Relaxed surfaces of Na3PO3S (R3c)

Miller indices refer to the conventional cell with roughly a = 8.5 Å, c = 11.9 Å. A slab's termination, or an adsorbate's site, needn't be the most stable one. Unless it was free, the lattice is the bulk crystal's, which may come from another functional.

A (01-12) slab (18 Na, 18 O, 6 P and 6 S atoms), relaxed in r2SCAN with the first 18 atoms held:
48
Lattice="6.2224 0 0 0 8.3875 0 0 0 28.5044" pbc="T T F"
Na 5.638 1.564 11.971
Na 2.527 2.63 11.971
S 1.753 0 12.968
S 4.864 4.194 12.968
Na 1.215 5.489 13.423
Na 4.326 7.093 13.423
O 5.394 0.754 14.166
O 2.283 3.44 14.166
P 0.438 0 14.597
P 3.549 4.194 14.597
O 3.241 5.659 14.939
O 0.13 6.922 14.939
Na 3.323 1.335 15.124
Na 0.212 2.859 15.124
O 1.147 0.711 15.759
O 4.258 3.483 15.759
Na 5.069 5.758 16.533
Na 1.957 6.824 16.533
Na 0.61 6.181 7.768
S 5.448 0.116 8.362
S 2.324 4.065 8.351
Na 1.765 1.329 8.987
Na 4.891 2.857 8.975
O 6.009 4.936 9.508
O 2.831 7.675 9.541
P 1.038 4.182 10
P 4.113 8.384 9.988
O 3.812 1.452 10.396
O 0.686 2.749 10.423
Na 3.894 5.554 10.418
Na 0.811 7.086 10.674
O 1.741 4.939 11.132
O 4.822 7.634 11.127
S 1.215 4.219 17.445
S 4.229 8.367 17.516
Na 0.617 1.209 17.943
Na 3.785 2.83 18.044
O 4.899 4.97 18.782
O 1.678 7.612 18.793
P 6.162 4.148 19.101
P 2.964 8.375 19.209
O 5.803 2.682 19.347
O 2.601 1.444 19.511
Na 2.756 5.596 19.602
Na 5.808 6.967 19.701
O 0.723 4.729 20.292
O 3.695 7.632 20.314
Na 1.256 2.501 20.876

A (11-20) slab (18 Na, 18 O, 6 P and 6 S atoms), relaxed in r2SCAN:
48
Lattice="6.2224 0 0 1.1391 9.1229 0 0 0 26.3353" pbc="T T F"
O 6.113 7.44 7.547
Na 3.446 0.113 7.569
Na 1.79 5.935 7.803
Na 5.409 3.262 7.857
O 3.426 2.256 8.2
O 1.356 3.794 8.276
S 0.837 0.963 8.797
P 2.111 2.62 8.91
S 4.35 5.583 9.002
P 5.752 7.139 8.995
O 5.077 8.34 9.692
O 6.978 6.674 9.804
Na 4.425 1.426 10.293
Na 2.866 7.711 10.306
O 2.396 2.91 10.4
Na 0.609 4.512 10.593
Na 3.683 4.532 11.597
O 5.514 2.941 11.688
Na 1.323 1.415 11.834
Na 6.005 7.665 11.84
O 3.946 6.721 12.44
O 1.969 8.313 12.46
S 3.904 0.962 13.145
P 5.217 2.593 13.156
S 1.362 5.524 13.19
P 2.675 7.154 13.179
O 6.488 2.159 13.895
O 4.51 3.752 13.875
Na 2.324 3.103 14.495
Na 5.004 5.977 14.501
O 2.973 7.502 14.647
Na 1.141 9.093 14.738
Na 4.289 9.074 15.743
O 6.077 7.471 15.935
Na 5.408 3.15 16.029
Na 1.883 5.987 16.042
O 3.297 2.113 16.531
O 1.396 3.778 16.643
S 0.669 1.022 17.333
P 2.071 2.578 17.341
P 5.792 7.181 17.426
S 4.518 5.525 17.539
O 0.884 6.817 18.136
O 5.037 8.356 18.059
Na 4.332 1.373 18.533
Na 2.867 7.823 18.478
O 2.432 2.879 18.788
Na 0.904 4.674 18.766

A (01-12) slab (18 Na, 18 O, 6 P and 6 S atoms), relaxed in r2SCAN with the first 16 atoms held:
48
Lattice="6.2224 0 0 0 8.3875 0 0 0 27.508" pbc="T T F"
S 4.294 0 11.971
S 1.183 4.194 11.971
Na 0.646 1.295 12.427
Na 3.757 2.899 12.427
O 4.825 4.948 13.169
O 1.714 7.633 13.169
P 2.98 0 13.6
P 6.091 4.194 13.6
O 2.672 1.465 13.942
O 5.783 2.729 13.942
Na 2.754 5.529 14.128
Na 5.865 7.053 14.128
O 0.577 4.905 14.763
O 3.688 7.677 14.763
Na 4.499 1.564 15.537
Na 1.388 2.63 15.537
S 4.703 4.349 7.402
S 1.592 8.232 7.402
Na 1.105 5.483 7.884
Na 4.216 7.098 7.884
O 5.293 0.609 8.706
O 2.182 3.584 8.706
P 3.491 4.275 9.084
P 0.38 8.306 9.084
Na 3.194 1.441 9.224
Na 0.082 2.753 9.224
O 3.253 5.731 9.519
O 0.141 6.85 9.519
O 1.127 0.701 10.187
O 4.238 3.493 10.187
Na 5.089 5.699 10.953
Na 1.977 6.883 10.953
S 3.708 4.195 16.594
S 0.597 8.387 16.594
Na 0.092 5.461 16.911
Na 3.203 7.12 16.911
O 4.285 0.681 17.945
O 1.174 3.512 17.945
P 2.486 4.252 18.265
P 5.597 8.329 18.265
O 2.209 5.73 18.624
O 5.32 6.851 18.624
Na 2.209 1.466 18.708
Na 5.32 2.728 18.708
O 0.152 0.623 19.407
O 3.263 3.57 19.407
Na 4.047 5.675 20.046
Na 0.936 6.907 20.046
